Relaxed surfaces of Ge2SeTe2 (Fdd2)

Miller indices refer to the conventional cell with roughly a = 9.1 Å, b = 12.4 Å, c = 23.4 Å. A slab's termination, or an adsorbate's site, needn't be the most stable one. Unless it was free, the lattice is the bulk crystal's, which may come from another functional.

A (110) slab (40 Ge, 20 Se and 40 Te atoms), relaxed in r2SCAN+rVV10 with the first 40 atoms held:
100
Lattice="7.6084 0 0 0 23.6417 0 0 0 33.0371" pbc="T T F"
Ge 6.484 3.636 13.215
Ge 6.477 23.6 13.256
Ge 1.507 5.868 14.11
Ge 1.465 9.547 14.105
Se 3.005 19.529 14.384
Se 6.999 1.797 14.643
Te 6.533 9.711 14.633
Te 2.802 15.621 14.579
Te 6.656 17.509 14.617
Te 2.926 11.598 14.718
Te 2.751 23.419 14.692
Te 2.874 3.801 14.831
Te 6.629 5.688 14.793
Se 6.286 13.618 14.767
Te 6.752 21.532 14.777
Se 2.672 7.708 15.026
Ge 4.17 17.689 15.3
Ge 4.212 21.368 15.305
Ge 6.808 11.779 16.154
Ge 6.801 15.457 16.195
Ge 1.533 15.457 16.842
Ge 1.526 11.779 16.883
Ge 4.164 17.689 17.737
Ge 4.122 21.368 17.732
Se 5.662 7.708 18.011
Te 5.459 3.801 18.206
Te 1.705 5.688 18.245
Te 5.408 11.598 18.319
Se 2.047 13.618 18.27
Te 1.582 21.532 18.26
Te 5.583 23.419 18.345
Se 1.335 1.797 18.394
Te 1.801 9.711 18.404
Te 1.678 17.509 18.42
Te 5.531 15.621 18.458
Se 5.329 19.529 18.653
Ge 6.827 5.868 18.927
Ge 6.869 9.547 18.932
Ge 1.85 3.636 19.823
Ge 1.857 23.6 19.781
Te 5.033 11.612 7.133
Se 4.948 19.644 7.299
Te 4.96 15.687 7.412
Se 0.828 13.709 7.499
Te 1.054 17.643 7.456
Te 7.164 10.014 7.613
Ge 6.187 17.828 8.166
Ge 5.381 21.779 8.342
Ge 1.087 11.782 8.851
Ge 1.291 15.538 8.946
Ge 3.548 11.595 9.297
Ge 3.615 15.428 9.604
Ge 6.631 21.239 10.392
Ge 6.273 17.65 10.59
Se 0.292 7.746 10.758
Se 3.996 13.412 10.805
Te 3.993 9.601 10.87
Te 0.171 3.811 10.981
Te 3.974 5.7 10.996
Te 3.99 21.461 10.996
Se 3.637 1.797 11.136
Te 0.301 23.371 11.135
Te 7.597 15.523 11.192
Te 0.134 11.768 11.268
Te 3.806 17.375 11.315
Se 7.551 19.396 11.562
Ge 1.493 5.92 11.676
Ge 1.511 9.598 11.667
Ge 4.155 23.59 12.502
Ge 4.141 3.642 12.563
Ge 4.193 3.642 20.474
Ge 4.178 23.59 20.535
Ge 6.841 5.92 21.361
Ge 6.823 9.598 21.37
Se 0.783 19.396 21.475
Te 4.528 17.375 21.722
Te 0.591 11.768 21.769
Te 0.737 15.523 21.845
Se 4.697 1.797 21.901
Te 0.425 23.371 21.902
Te 4.36 5.7 22.041
Te 4.344 21.461 22.041
Te 0.554 3.811 22.056
Te 4.341 9.601 22.167
Se 4.338 13.412 22.232
Se 0.433 7.746 22.279
Ge 2.061 17.65 22.447
Ge 1.703 21.239 22.645
Ge 4.718 15.428 23.433
Ge 4.786 11.595 23.74
Ge 7.043 15.538 24.091
Ge 7.247 11.782 24.186
Ge 2.953 21.779 24.695
Ge 2.147 17.828 24.871
Te 1.17 10.014 25.424
Se 7.506 13.709 25.538
Te 3.374 15.687 25.625
Te 7.28 17.643 25.581
Se 3.386 19.644 25.739
Te 3.301 11.612 25.904
